Relaxed surfaces of WSi2 (I4/mmm)

Miller indices refer to the conventional cell with roughly a = 3.2 Å, c = 7.8 Å. A slab's termination, or an adsorbate's site, needn't be the most stable one. Unless it was free, the lattice is the bulk crystal's, which may come from another functional.

A (110) slab with N added as an adsorbate (NSi24W12), relaxed in RPBE with the first 18 atoms held:
37
Lattice="-6.8288 3.966 0 -0.0407 -7.932 0 0 0 21.6195" pbc="T T F"
Si -4.625 -2.618 6.062
Si -0.059 -2.618 6.062
Si -6.811 -1.348 6.062
Si -2.245 -1.348 6.062
Si -2.321 1.348 6.062
Si -4.507 2.618 6.062
W -2.303 -3.966 6.251
W -4.566 0 6.251
W 0 0 6.251
Si -1.166 -4.627 8.398
Si -3.441 -3.305 8.398
W -5.718 -1.983 8.433
W -1.152 -1.983 8.433
Si -3.428 -0.661 8.398
Si -5.704 0.661 8.398
Si -1.138 0.661 8.398
W -3.414 1.983 8.433
Si -5.691 3.305 8.398
Si -4.597 -5.282 10.742
W -2.318 -3.996 10.725
Si -4.582 -2.652 10.733
Si -0.017 -2.656 10.704
Si -6.853 -1.327 10.7
Si -2.3 -1.34 10.717
W -4.559 0.004 10.695
W -0.004 -0.004 10.661
Si -2.273 1.303 10.69
W -5.736 -1.98 12.867
W -1.141 -1.973 12.855
W -3.459 -5.944 12.964
Si -1.078 -4.503 13.038
Si -1.134 0.619 12.975
Si -5.803 3.368 13.039
Si -3.461 -0.611 13.084
Si -5.665 0.642 13.051
Si -3.404 -3.092 13.235
N -3.336 -4.576 14.24
